Relaxed point defects in LiPCa (P4/nmm)

Each is one defect in a periodic cell, named by the atoms that it adds and removes. Nearby atoms may have rearranged, and its site needn't be the most stable one. Unless it was free, the lattice is the bulk crystal's, which may come from another functional.

P in place of one Ca atom (Ca15Li16P17, charge -3), loosely relaxed in r2SCAN:
48
Lattice="0 8.2824 -6.7167 8.2824 0 -6.7167 -8.2824 0 -6.7167" pbc="T T T"
Ca -0.689 7.622 -17.548
Ca 1.069 5.109 -15.634
P -5.122 7.223 -15.101
P -0.982 3.059 -14.991
P 3.178 7.131 -14.887
P -1.123 7.054 -14.794
Li 1.151 3.066 -13.512
Li 1.042 7.182 -13.498
Li -2.989 3.14 -13.4
Li -1.047 5.104 -13.398
Li 3.157 5.067 -13.367
Li -5.119 5.252 -13.388
Li -3.15 7.216 -13.392
Li 5.314 7.178 -13.344
P 1.139 0.978 -12.262
P 1.073 5.141 -11.904
P 5.181 5.13 -11.844
P -7.201 5.23 -11.79
P -3.08 5.158 -11.8
Ca -5.115 2.992 -11.405
Ca 3.17 7.301 -11.369
Ca -0.927 3.038 -11.338
Ca -1.052 7.266 -11.289
Ca -5.213 7.287 -11.062
Ca 2.817 2.874 -10.884
P 0.159 1.997 -9.158
Ca 1.02 5.056 -8.957
Ca 5.194 5.18 -8.981
Ca -2.92 1.077 -8.938
Ca -3.117 5.164 -8.927
Ca 5.146 1.012 -8.742
P -5.113 3.052 -8.386
P -0.999 7.192 -8.351
P 3.286 3.234 -8.062
P -1.161 3.257 -7.889
Li 2.118 1.06 -7.761
Li -0.657 0.975 -6.989
Li 7.322 0.935 -6.779
Li -5.087 0.982 -6.793
Li 1.098 7.18 -6.79
Li 1.042 3.088 -6.738
Li -3.266 3.032 -6.557
Li -0.979 5.338 -6.53
P 1.032 1.015 -5.139
P 5.336 0.994 -5.144
P -3.203 1.003 -4.993
Ca -1.072 3.043 -4.555
Ca 1.09 0.987 -2.213

P in place of one Ca atom (Ca15Li16P17, charge -5), relaxed in r2SCAN:
48
Lattice="0 8.2824 -6.7167 8.2824 0 -6.7167 -8.2824 0 -6.7167" pbc="T T T"
Ca -0.816 7.513 -17.602
Ca 1.01 5.216 -15.54
P -1.035 3.105 -15.102
P -5.182 7.239 -15.08
P 3.314 7.075 -14.715
P -1.235 7.034 -14.645
Li 1.085 7.873 -14.188
Li 1.03 3.128 -13.514
Li -2.985 3.124 -13.298
Li -1.076 4.984 -13.278
Li 3.159 5.041 -13.293
Li -5.156 5.317 -13.287
Li -3.287 7.211 -13.261
Li 5.293 7.194 -13.295
P 1.007 1.035 -12.529
P -3.104 5.136 -11.781
P 1.034 5.007 -11.726
P 5.176 5.209 -11.686
P -7.253 5.344 -11.728
Ca -0.984 7.241 -11.463
Ca -5.248 3.145 -11.359
Ca 3.044 7.201 -11.33
Ca -0.78 2.801 -10.878
Ca 2.74 2.787 -10.852
Ca -5.583 7.608 -10.818
P 0.834 1.035 -9.389
Ca -3.109 5.197 -8.992
Ca -3.092 1.04 -8.871
Ca 5.21 1.033 -8.911
Ca 5.177 5.17 -8.865
Ca 1.002 5.142 -8.826
P -5.175 3.121 -8.369
P -1.044 7.239 -8.388
P 3.292 3.253 -7.996
P -1.256 3.339 -7.943
Li 1.072 2.484 -7.463
Li -0.744 1.047 -7.168
Li -5.166 1.033 -6.796
Li 3.092 1.024 -6.821
Li 7.2 1.031 -6.811
Li 1.028 7.224 -6.794
Li -3.275 3.172 -6.557
Li -1.113 5.358 -6.567
P 1.037 1.037 -5.159
P 5.221 1.034 -5.085
P -3.266 1.039 -5.048
Ca -0.999 3.124 -4.701
Ca 1.024 1.037 -2.198

P in place of one Ca atom (Ca15Li16P17, charge +2, atomic moments summing to 0.5 μB), loosely relaxed in r2SCAN:
48
Lattice="0 8.2824 -6.7167 8.2824 0 -6.7167 -8.2824 0 -6.7167" pbc="T T T"
Ca -1.097 7.157 -18.033
Ca 1.124 5.153 -15.668
P -0.942 7.477 -15.186
P -5.16 7.301 -14.963
P -0.954 3.136 -14.887
P 3.203 7.132 -14.925
Li 1.067 7.409 -13.59
Li -1.048 1.028 -13.396
Li -3.094 3.156 -13.448
Li 1.091 3.176 -13.404
Li 3.147 5.109 -13.4
Li -5.145 5.237 -13.396
Li -0.964 5.208 -13.396
Li 5.197 7.181 -13.445
Li -3.145 7.331 -13.364
P 5.22 5.101 -11.893
P 1.057 5.193 -11.898
P -3.062 5.252 -11.902
Ca -5.182 3.08 -11.354
Ca 3.101 7.276 -11.356
P 0.87 1.036 -11.343
Ca -1.091 3.184 -11.324
Ca -5.185 7.282 -11.064
Ca -1 7.252 -11.126
Ca 3.111 3.077 -11.05
P 0.225 1.017 -9.163
Ca -3.194 1.016 -9.095
Ca -3.118 5.161 -8.976
Ca 1.146 5.186 -8.971
Ca 5.159 5.188 -8.918
Ca 5.182 1.038 -8.829
P -0.929 2.853 -8.465
P -5.138 3.063 -8.266
P 3.207 3.224 -8.229
P -0.963 7.202 -8.188
Li 2.872 1.043 -7.01
Li 1.08 2.939 -6.875
Li -5.028 1.044 -6.742
Li -1.031 1.036 -6.654
Li -3.138 3.021 -6.658
Li -0.964 5.134 -6.691
Li 1.077 7.159 -6.693
P 5.168 1.034 -5.264
P 1.051 5.159 -5.165
P -3.114 1.038 -5.089
P 1.009 1.036 -5.143
Ca -1 3.098 -4.395
Ca 1.071 1.038 -2.28

P in place of one Ca atom (Ca15Li16P17, charge -2, atomic moments summing to 0.5 μB), loosely relaxed in r2SCAN:
48
Lattice="0 8.2824 -6.7167 8.2824 0 -6.7167 -8.2824 0 -6.7167" pbc="T T T"
Ca -0.827 7.407 -17.733
Ca 1.064 5.114 -15.63
P -5.147 7.219 -15.081
P -1.014 3.062 -15.005
P -1.107 7.108 -14.885
P 3.186 7.128 -14.886
Li 1.087 3.067 -13.489
Li 1.023 7.19 -13.529
Li -2.988 3.101 -13.366
Li -1.052 5.11 -13.407
Li 3.163 5.074 -13.386
Li -5.135 5.235 -13.384
Li -3.145 7.207 -13.391
Li 5.281 7.192 -13.374
P 1.088 0.969 -12.213
P 1.058 5.146 -11.913
P -2.949 1.008 -11.8
P 5.202 5.14 -11.847
P -3.09 5.156 -11.84
Ca 3.156 7.296 -11.378
Ca -5.108 2.995 -11.341
Ca -1.05 7.272 -11.293
Ca -0.897 3.021 -11.186
Ca -5.253 7.317 -11.068
Ca 2.877 2.923 -10.991
P 0.531 2.146 -8.975
Ca -3.121 5.185 -8.973
Ca 1.061 5.159 -8.986
Ca 5.193 5.174 -8.963
Ca -3.052 0.976 -8.916
Ca 5.147 0.995 -8.811
P -5.115 3.058 -8.348
P -1.015 7.205 -8.338
P -1.142 3.221 -8.07
P 3.248 3.215 -8.118
Li 2.281 1.03 -7.475
Li -0.638 0.993 -7.018
Li -5.13 0.988 -6.765
Li 7.29 0.978 -6.757
Li 1.079 7.189 -6.787
Li 1.047 3.119 -6.676
Li -3.217 3.039 -6.585
Li -1.013 5.278 -6.606
P 1.037 1.017 -5.122
P 1.062 5.191 -5.115
P -3.193 1.005 -5.047
Ca -1.076 3.036 -4.515
Ca 1.067 0.995 -2.191

P in place of one Ca atom (Ca15Li16P17, charge -4, atomic moments summing to 0.4 μB), loosely relaxed in r2SCAN:
48
Lattice="0 8.2824 -6.7167 8.2824 0 -6.7167 -8.2824 0 -6.7167" pbc="T T T"
Ca -0.86 7.457 -17.629
Ca 1.024 5.223 -15.516
P -1.033 3.103 -15.053
P -5.204 7.245 -15.05
P -1.222 7.107 -14.708
P 3.281 7.095 -14.71
Li 1.03 7.984 -14.325
Li 1.017 3.105 -13.471
Li -2.995 3.136 -13.292
Li -1.075 5.038 -13.297
Li 3.14 5.045 -13.304
Li -5.161 5.313 -13.3
Li -3.243 7.219 -13.291
Li 5.283 7.199 -13.297
P 1.023 1.036 -12.32
P -3.119 5.177 -11.765
P 1.024 5.011 -11.713
P 5.162 5.177 -11.706
P -7.262 5.342 -11.719
Ca -5.273 3.156 -11.37
Ca -0.972 7.198 -11.372
Ca 3.027 7.192 -11.344
Ca -0.842 2.872 -10.889
Ca 2.9 2.889 -10.913
Ca -5.396 7.469 -10.89
P 1.02 1.029 -9.818
Ca -3.138 1.034 -8.895
Ca 5.183 1.034 -8.895
Ca -3.121 5.181 -8.945
Ca 5.169 5.18 -8.868
Ca 1.017 5.136 -8.788
P -5.199 3.112 -8.34
P -1.037 7.246 -8.341
P 3.27 3.245 -7.999
P -1.234 3.26 -7.995
Li 1.019 2.359 -7.653
Li -5.182 1.032 -6.77
Li -1.08 1.046 -6.756
Li 7.227 1.037 -6.77
Li 1.026 7.251 -6.752
Li 3.139 1.028 -6.749
Li -3.239 3.155 -6.581
Li -1.096 5.311 -6.587
P 1.022 1.031 -5.18
P -3.18 1.04 -5.082
P 5.222 1.036 -5.086
Ca -0.973 3.167 -4.633
Ca 1.027 1.039 -2.241

Li in place of one P atom (Ca16Li17P15, charge +2), loosely relaxed in r2SCAN:
48
Lattice="0 8.2824 -6.7167 8.2824 0 -6.7167 -8.2824 0 -6.7167" pbc="T T T"
Ca -1.146 7.132 -17.904
Ca 1.027 5.242 -15.694
P -1.022 3.091 -14.981
P -1.038 7.241 -14.971
P 3.113 7.237 -14.971
P -5.186 7.257 -14.981
Li 1.033 3.295 -13.578
Li -1.031 5.174 -13.444
Li 3.099 5.182 -13.441
Li -3.104 7.248 -13.444
Li 1.034 7.19 -13.402
Li 5.17 7.253 -13.44
Li 1.041 1.043 -12.045
P 1.035 5.114 -11.873
P -3.106 5.175 -11.885
P 5.176 5.175 -11.878
Ca -5.172 3.101 -11.21
Ca -1.153 3.22 -11.158
Ca 3.226 3.218 -11.187
Ca -5.059 7.132 -11.161
Ca -1.035 7.244 -11.207
Ca 3.103 7.254 -11.21
Ca -3.038 1.028 -8.977
Ca 5.111 1.038 -8.978
Ca 1.041 5.111 -8.973
Ca -3.104 5.176 -8.87
Ca 5.181 5.174 -8.9
Ca 1.037 1.03 -8.685
P -5.185 3.095 -8.252
P -1.037 3.109 -8.252
P 3.109 3.109 -8.256
P -1.025 7.254 -8.251
Li -4.985 1.03 -6.86
Li 7.06 1.036 -6.858
Li 1.04 7.059 -6.857
Li -1.087 1.03 -6.684
Li 3.162 1.036 -6.685
Li -3.097 3.096 -6.725
Li 5.176 3.101 -6.729
Li 1.04 3.157 -6.685
Li -1.026 5.169 -6.723
Li 3.105 5.174 -6.728
P -3.163 1.032 -5.159
P 1.036 1.032 -5.21
P 5.237 1.036 -5.157
P 1.04 5.233 -5.159
Ca -1.029 3.099 -4.493
Ca 1.036 1.032 -2.276

Li in place of one P atom (Ca16Li17P15, charge +4), loosely relaxed in r2SCAN:
48
Lattice="0 8.2824 -6.7167 8.2824 0 -6.7167 -8.2824 0 -6.7167" pbc="T T T"
Ca -1.18 7.103 -17.88
Ca 1.048 5.276 -15.709
P -1.034 7.246 -14.966
P 3.1 7.251 -14.977
P -0.991 3.062 -14.896
P -5.219 7.29 -14.895
Li 1.046 3.461 -13.634
Li -1.034 5.192 -13.433
Li 3.113 5.194 -13.432
Li -3.089 7.247 -13.434
Li 1.039 7.185 -13.402
Li 5.158 7.239 -13.433
Li 1.051 1.068 -12.7
P 1.036 5.079 -11.851
P -3.106 5.176 -11.875
P 5.176 5.179 -11.849
Ca -5.167 3.113 -11.194
Ca -1.195 3.264 -11.18
Ca 3.257 3.255 -11.158
Ca -5.019 7.09 -11.186
Ca -1.045 7.238 -11.192
Ca 3.121 7.234 -11.161
Ca -3.006 1.048 -8.99
Ca 5.079 1.021 -8.989
Ca 1.02 5.079 -8.983
Ca -3.107 5.176 -8.874
Ca 5.178 5.177 -8.833
Ca 1.034 1.035 -8.648
P -1.031 3.101 -8.257
P -5.208 3.073 -8.201
P 3.106 3.105 -8.248
P -1.007 7.275 -8.205
Li -4.827 1.045 -6.915
Li 6.905 1.021 -6.911
Li 1.022 6.911 -6.908
Li -1.095 1.039 -6.686
Li 3.166 1.03 -6.687
Li -3.089 3.113 -6.715
Li 5.161 3.104 -6.716
Li 1.031 3.164 -6.685
Li -1.043 5.16 -6.716
Li 3.104 5.16 -6.717
P 1.035 1.033 -5.229
P -3.202 1.037 -5.139
P 5.271 1.035 -5.139
P 1.034 5.27 -5.141
Ca -1.049 3.118 -4.445
Ca 1.033 1.034 -2.347

Li in place of one P atom (Ca16Li17P15, charge -2), relaxed in r2SCAN:
48
Lattice="0 8.2824 -6.7167 8.2824 0 -6.7167 -8.2824 0 -6.7167" pbc="T T T"
Ca -1.105 7.179 -17.832
Ca 1.062 5.227 -15.717
P -1.038 3.109 -15.032
P -5.169 7.239 -15.031
P 3.126 7.228 -14.93
P -1.069 7.209 -14.844
Li 1.104 3.159 -13.571
Li -3.067 3.089 -13.416
Li -1.017 5.137 -13.418
Li -5.194 5.212 -13.419
Li 3.134 5.154 -13.443
Li 1.038 7.205 -13.397
Li 5.2 7.219 -13.442
Li -3.142 7.263 -13.418
P 1.066 5.146 -11.904
P -3.105 5.176 -11.886
Li 1.033 1.037 -11.824
P 5.179 5.174 -11.847
Ca -5.15 3.13 -11.268
Ca -1.059 7.22 -11.268
Ca -0.991 3.063 -11.189
Ca -5.217 7.285 -11.187
Ca 3.098 7.256 -11.227
Ca 3.171 3.178 -11.115
Ca 5.127 1.01 -8.998
Ca -3.055 1.053 -9.004
Ca 1.016 5.124 -9.007
Ca -3.104 5.174 -9.008
Ca 5.176 5.177 -8.867
Ca 1.037 1.033 -8.756
P -5.138 3.138 -8.368
P -1.066 7.207 -8.368
P -1.05 3.12 -8.212
P 3.144 3.138 -8.127
Li 7.194 0.968 -6.852
Li -5.12 1.1 -6.851
Li 0.969 7.191 -6.853
Li -1.077 1.035 -6.682
Li 3.148 1.033 -6.68
Li -3.126 3.128 -6.724
Li 1.035 3.148 -6.682
Li -1.058 5.195 -6.725
P 1.036 1.035 -5.188
P 5.207 1.005 -5.185
P -3.136 1.064 -5.181
P 1.005 5.206 -5.183
Ca -1.023 3.093 -4.513
Ca 1.041 1.029 -2.241

Li in place of one P atom (Ca16Li17P15, charge +3, atomic moments summing to 0.3 μB), loosely relaxed in r2SCAN:
48
Lattice="0 8.2824 -6.7167 8.2824 0 -6.7167 -8.2824 0 -6.7167" pbc="T T T"
Ca -1.155 7.127 -17.911
Ca 1.037 5.275 -15.706
P -1.038 7.242 -14.985
P 3.106 7.245 -14.989
P -0.998 3.069 -14.902
P -5.212 7.283 -14.902
Li 1.04 3.44 -13.606
Li -1.036 5.2 -13.431
Li 3.11 5.206 -13.429
Li -3.081 7.245 -13.432
Li 1.035 7.213 -13.411
Li 5.147 7.243 -13.429
Li 1.042 1.058 -12.559
P 1.037 5.117 -11.857
P -3.107 5.177 -11.869
P 5.177 5.179 -11.852
Ca -5.181 3.1 -11.188
Ca -1.163 3.233 -11.183
Ca 3.231 3.229 -11.191
Ca -5.051 7.122 -11.189
Ca -1.03 7.252 -11.186
Ca 3.096 7.258 -11.174
Ca -3.008 1.038 -8.986
Ca 5.081 1.032 -8.986
Ca 1.031 5.081 -8.981
Ca -3.106 5.177 -8.871
Ca 5.179 5.177 -8.869
Ca 1.034 1.035 -8.76
P -1.036 3.106 -8.271
P 3.11 3.11 -8.268
P -5.205 3.077 -8.19
P -1.008 7.274 -8.192
Li -4.847 1.039 -6.887
Li 6.921 1.028 -6.885
Li 1.03 6.927 -6.882
Li -1.067 1.035 -6.694
Li 3.139 1.035 -6.694
Li -3.077 3.11 -6.712
Li 1.035 3.137 -6.694
Li 5.152 3.107 -6.715
Li -1.039 5.148 -6.712
Li 3.107 5.152 -6.716
P 1.036 1.034 -5.202
P -3.164 1.037 -5.143
P 5.233 1.034 -5.142
P 1.034 5.233 -5.145
Ca -1.024 3.094 -4.458
Ca 1.034 1.034 -2.325

Li in place of one P atom (Ca16Li17P15, charge -1, atomic moments summing to 0.3 μB), relaxed in r2SCAN:
48
Lattice="0 8.2824 -6.7167 8.2824 0 -6.7167 -8.2824 0 -6.7167" pbc="T T T"
Ca -1.087 7.202 -17.836
Ca 1.046 5.223 -15.702
P -1.042 3.112 -15.047
P -5.166 7.237 -15.049
P -1.06 7.217 -14.871
P 3.128 7.223 -14.918
Li 1.084 3.155 -13.585
Li -3.067 3.097 -13.429
Li -1.025 5.135 -13.429
Li 3.126 5.144 -13.44
Li -5.184 5.215 -13.43
Li 1.038 7.191 -13.396
Li 5.206 7.226 -13.441
Li -3.142 7.254 -13.431
P 1.049 5.119 -11.9
P -3.105 5.176 -11.887
P 5.178 5.175 -11.852
Li 1.034 1.036 -11.846
Ca -5.152 3.126 -11.257
Ca -1.056 7.223 -11.258
Ca -1.028 3.091 -11.169
Ca 3.113 7.24 -11.237
Ca -5.18 7.256 -11.167
Ca 3.159 3.149 -11.118
Ca -3.057 1.045 -8.985
Ca 5.13 1.025 -8.983
Ca 1.026 5.124 -8.987
Ca -3.102 5.172 -8.974
Ca 5.178 5.174 -8.894
Ca 1.038 1.034 -8.706
P -5.144 3.134 -8.361
P -1.063 7.213 -8.362
P -1.052 3.123 -8.2
P 3.134 3.132 -8.152
Li 7.194 0.987 -6.864
Li -5.122 1.08 -6.862
Li 0.989 7.195 -6.869
Li -1.086 1.035 -6.68
Li 3.159 1.033 -6.679
Li -3.133 3.122 -6.723
Li 1.035 3.161 -6.679
Li -1.051 5.205 -6.722
P -3.15 1.046 -5.182
P 1.036 1.035 -5.2
P 5.223 1.022 -5.183
P 1.023 5.234 -5.182
Ca -1.041 3.11 -4.519
Ca 1.038 1.033 -2.238

Ca in place of one P atom (Ca17Li16P15, charge +1, atomic moments summing to 0.6 μB), loosely relaxed in r2SCAN:
48
Lattice="0 8.2824 -6.7167 8.2824 0 -6.7167 -8.2824 0 -6.7167" pbc="T T T"
Ca -0.899 7.382 -17.909
Ca 0.987 5.24 -15.765
P 3.099 7.171 -14.869
P -1.075 7.203 -14.791
Li 0.951 3.199 -13.772
Li 3.085 5.086 -13.467
Li -1.026 5.044 -13.41
Li -3.234 7.254 -13.409
Li 5.25 7.276 -13.443
Li 1.033 7.044 -13.337
P 1.085 4.849 -11.853
P -3.135 5.146 -11.922
P 5.332 5.33 -11.895
Ca 1.667 1.666 -11.517
Ca -5.209 3.07 -11.253
Ca -1.097 7.182 -11.257
Ca 3.153 7.251 -11.297
Ca -1.285 3.142 -11.09
Ca -5.138 6.995 -11.092
Ca 3.611 3.605 -10.934
Ca -3.039 0.984 -9.047
Ca 5.116 0.981 -8.956
Ca 0.985 5.113 -8.955
Ca -3.118 5.162 -8.877
Ca 5.297 5.295 -8.862
Ca 0.914 0.91 -8.486
P -5.202 3.077 -8.351
P 7.181 3.111 -8.428
P -1.049 7.229 -8.366
P 3.114 7.179 -8.425
P 3.039 3.036 -8.27
P -1.107 3.097 -8.153
Li -5.08 0.949 -7.054
Li 7.233 1.082 -6.842
Li -3.193 3.082 -6.751
Li 5.161 3.076 -6.792
Li 3.08 5.158 -6.791
Li 1.085 7.23 -6.842
Li 3.133 0.998 -6.701
Li 1.002 3.13 -6.702
Li -1.004 5.247 -6.726
Li -1.234 1.029 -6.62
P 0.965 0.962 -5.242
P 5.179 1.051 -5.23
P 1.054 5.177 -5.232
P -3.426 1.082 -5.139
Ca -1.028 3.149 -4.581
Ca 0.987 0.984 -2.31

Ca in place of one P atom (Ca17Li16P15, charge +3), relaxed in r2SCAN:
48
Lattice="0 8.2824 -6.7167 8.2824 0 -6.7167 -8.2824 0 -6.7167" pbc="T T T"
Ca -1.216 7.059 -17.845
Ca 1.033 5.266 -15.731
P -1.027 3.095 -15.023
P -5.182 7.249 -15.021
P -1.039 7.232 -14.934
P 3.115 7.233 -14.934
Li 1.035 3.36 -13.7
Li -1.023 5.148 -13.452
Li -3.128 7.256 -13.453
Li 3.094 5.155 -13.45
Li 1.034 7.113 -13.37
Li 5.194 7.258 -13.448
Ca 1.044 1.101 -11.9
P 1.037 5.023 -11.875
P -3.111 5.179 -11.925
P 5.18 5.178 -11.904
Ca -5.167 3.115 -11.219
Ca -1.045 7.232 -11.217
Ca 3.11 7.245 -11.222
Ca -1.254 3.317 -11.092
Ca 3.321 3.31 -11.114
Ca -4.982 7.041 -11.104
Ca -3.01 1.024 -9.006
Ca 5.088 1.035 -9.007
Ca 1.038 5.086 -9
Ca 5.184 5.178 -8.852
Ca -3.107 5.177 -8.834
Ca 1.035 1.026 -8.424
P -5.177 3.098 -8.29
P -1.032 7.245 -8.29
P -1.041 3.109 -8.22
P 3.114 3.108 -8.222
Li -4.928 1.03 -6.971
Li 7.004 1.032 -6.967
Li 1.036 7.011 -6.954
Li -1.158 1.028 -6.655
Li 3.231 1.035 -6.656
Li -3.12 3.089 -6.735
Li 5.199 3.092 -6.739
Li 1.04 3.221 -6.659
Li -1.019 5.189 -6.734
Li 3.095 5.194 -6.74
P -3.243 1.035 -5.164
P 1.036 1.027 -5.242
P 5.311 1.037 -5.162
P 1.036 5.297 -5.168
Ca -1.032 3.102 -4.509
Ca 1.034 1.028 -2.314

Ca in place of one P atom (Ca17Li16P15, charge +5), loosely relaxed in r2SCAN:
48
Lattice="0 8.2824 -6.7167 8.2824 0 -6.7167 -8.2824 0 -6.7167" pbc="T T T"
Ca -1.202 7.076 -17.861
Ca 1.044 5.312 -15.745
P -1.043 7.236 -14.958
P 3.111 7.236 -14.978
P -0.932 3.003 -14.816
P -5.274 7.347 -14.82
Li 1.049 3.698 -13.665
Li -1.046 5.202 -13.418
Li 3.131 5.203 -13.415
Li -3.078 7.236 -13.42
Li 1.045 7.16 -13.396
Li 5.147 7.22 -13.418
Ca 1.064 1.099 -13.119
P -3.108 5.175 -11.878
P 1.04 5.094 -11.811
P 5.176 5.177 -11.843
Ca -5.171 3.115 -11.193
Ca -1.207 3.282 -11.165
Ca -5.005 7.073 -11.175
Ca -1.05 7.231 -11.186
Ca 3.285 3.286 -11.129
Ca 3.128 7.224 -11.145
Ca -2.97 1.044 -9.015
Ca 5.047 1.019 -9.005
Ca 1.019 5.047 -8.999
Ca -3.109 5.174 -8.862
Ca 5.18 5.177 -8.827
Ca 1.032 1.034 -8.582
P -1.046 3.11 -8.258
P 3.116 3.112 -8.237
P -5.266 3.017 -8.139
P -0.957 7.326 -8.149
Li -4.602 1.045 -6.942
Li 6.7 1.01 -6.933
Li 1.014 6.716 -6.93
Li -1.118 1.044 -6.678
Li 3.185 1.021 -6.679
Li -3.081 3.129 -6.698
Li 5.153 3.111 -6.702
Li 1.023 3.182 -6.679
Li -1.06 5.148 -6.702
Li 3.111 5.15 -6.706
P 1.033 1.03 -5.304
P -3.186 1.041 -5.099
P 5.253 1.032 -5.106
P 1.031 5.253 -5.114
Ca -1.053 3.128 -4.429
Ca 1.027 1.021 -2.585

Ca in place of one P atom (Ca17Li16P15, charge -1, atomic moments summing to 0.6 μB), loosely relaxed in r2SCAN:
48
Lattice="0 8.2824 -6.7167 8.2824 0 -6.7167 -8.2824 0 -6.7167" pbc="T T T"
Ca -1.125 7.17 -17.849
Ca 1.017 5.322 -15.761
P -1.083 7.201 -14.82
P 3.135 7.197 -14.835
Li 1.02 3.276 -13.741
Li -3.051 3.092 -13.444
Li -1.036 5.108 -13.432
Li 3.102 5.111 -13.445
Li -5.192 5.236 -13.447
Li -3.175 7.248 -13.434
Li 1.029 7.161 -13.393
Li 5.225 7.243 -13.448
P 1.037 5.024 -11.922
P -3.114 5.165 -11.874
P 5.192 5.196 -11.868
Ca 1.249 1.182 -11.735
Ca -5.157 3.127 -11.291
Ca -1.065 7.216 -11.279
Ca 3.121 7.227 -11.283
Ca -1.17 3.2 -11.063
Ca 3.308 3.315 -11.016
Ca -5.056 7.096 -11.043
Ca -2.956 1.026 -9.051
Ca 5.039 1.031 -9.018
Ca 1.021 5.041 -9.021
Ca -3.111 5.161 -8.898
Ca 5.195 5.195 -8.859
Ca 1.027 1.031 -8.657
P -5.161 3.123 -8.382
P 7.216 3.121 -8.411
P -1.067 7.216 -8.381
P 3.118 7.221 -8.412
P -1.085 3.135 -8.118
P 3.137 3.142 -8.111
Li -4.99 1.025 -7.042
Li 7.118 1.035 -6.971
Li 1.029 7.113 -6.982
Li -1.129 1.031 -6.676
Li 3.155 1.029 -6.678
Li -3.173 3.103 -6.725
Li 1.026 3.162 -6.679
Li -1.041 5.228 -6.729
P -3.271 1.036 -5.203
P 1.016 1.023 -5.205
P 5.262 1.03 -5.212
P 1.031 5.277 -5.213
Ca -1.061 3.125 -4.566
Ca 1.026 1.03 -2.287

Ca in place of one P atom (Ca17Li16P15, charge +2, atomic moments summing to 0.3 μB), loosely relaxed in r2SCAN:
48
Lattice="0 8.2824 -6.7167 8.2824 0 -6.7167 -8.2824 0 -6.7167" pbc="T T T"
Ca -0.957 7.32 -17.901
Ca 0.992 5.239 -15.763
P 3.095 7.177 -14.886
P -1.079 7.199 -14.801
Li 0.947 3.24 -13.817
Li 3.083 5.07 -13.459
Li 5.243 7.272 -13.457
Li -1.028 5.054 -13.41
Li -3.225 7.252 -13.409
Li 1.026 7.036 -13.341
P 1.082 4.82 -11.858
P -3.127 5.155 -11.914
P 5.307 5.304 -11.916
Ca 1.665 1.663 -11.647
Ca -5.192 3.088 -11.258
Ca 3.147 7.264 -11.291
Ca -1.094 7.184 -11.249
Ca -1.274 3.168 -11.08
Ca -5.115 7.005 -11.08
Ca 3.583 3.579 -10.883
Ca -3.04 0.991 -9.043
Ca 5.108 0.992 -8.958
Ca 0.993 5.103 -8.955
Ca -3.123 5.157 -8.862
Ca 5.285 5.283 -8.827
Ca 0.943 0.937 -8.423
P -5.203 3.076 -8.359
P 7.178 3.106 -8.424
P -1.058 7.221 -8.369
P 3.105 7.177 -8.421
P -1.1 3.09 -8.172
P 3.061 3.058 -8.209
Li -5.039 0.947 -7.1
Li 7.212 1.052 -6.875
Li 1.052 7.209 -6.873
Li 5.181 3.077 -6.775
Li 3.08 5.178 -6.774
Li 3.168 1.011 -6.683
Li -3.209 3.079 -6.742
Li 1.014 3.162 -6.684
Li -1.007 5.239 -6.74
Li -1.24 1.022 -6.624
P 0.972 0.967 -5.242
P 5.229 1.041 -5.209
P 1.043 5.226 -5.212
P -3.456 1.079 -5.143
Ca -1.015 3.141 -4.574
Ca 0.987 0.988 -2.32

Ca in place of one P atom (Ca17Li16P15, charge +4, atomic moments summing to 0.3 μB), loosely relaxed in r2SCAN:
48
Lattice="0 8.2824 -6.7167 8.2824 0 -6.7167 -8.2824 0 -6.7167" pbc="T T T"
Ca -1.152 7.123 -17.895
Ca 1.037 5.33 -15.782
P -1.04 7.218 -14.96
P 3.112 7.218 -14.973
P -0.942 3.012 -14.815
P -5.245 7.314 -14.834
Li 1.039 3.778 -13.702
Li -3.132 3.107 -13.399
Li -5.165 5.138 -13.408
Li -1.059 5.198 -13.394
Li 3.134 5.201 -13.389
Li -3.067 7.218 -13.405
Li 1.039 7.181 -13.401
Li 5.134 7.215 -13.402
Ca 1.07 1.289 -12.976
P 1.038 5.092 -11.789
P -3.115 5.173 -11.842
P 5.188 5.177 -11.822
Ca -5.184 3.095 -11.18
Ca -5.058 7.122 -11.177
Ca -1.043 7.229 -11.161
Ca -1.188 3.245 -11.124
Ca 3.274 3.258 -11.113
Ca 3.115 7.23 -11.145
Ca -2.963 1.019 -9.007
Ca 5.042 1.016 -8.995
Ca 1.031 5.042 -8.949
Ca 1.033 1.028 -8.754
Ca -3.12 5.167 -8.836
Ca 5.193 5.171 -8.844
P -1.056 3.103 -8.241
P 3.127 3.105 -8.229
P -5.261 3.018 -8.114
P -0.976 7.302 -8.14
Li -4.617 1.01 -6.932
Li 6.719 0.995 -6.918
Li 1.025 6.803 -6.884
Li -1.074 1.022 -6.683
Li 3.143 1.015 -6.684
Li -3.076 3.112 -6.677
Li 1.031 3.118 -6.684
Li -1.052 5.133 -6.688
P 1.035 1.008 -5.244
P -3.154 1.033 -5.103
P 5.217 1.029 -5.109
P 1.033 5.196 -5.143
Ca -1.029 3.096 -4.441
Ca 1.028 0.994 -2.495
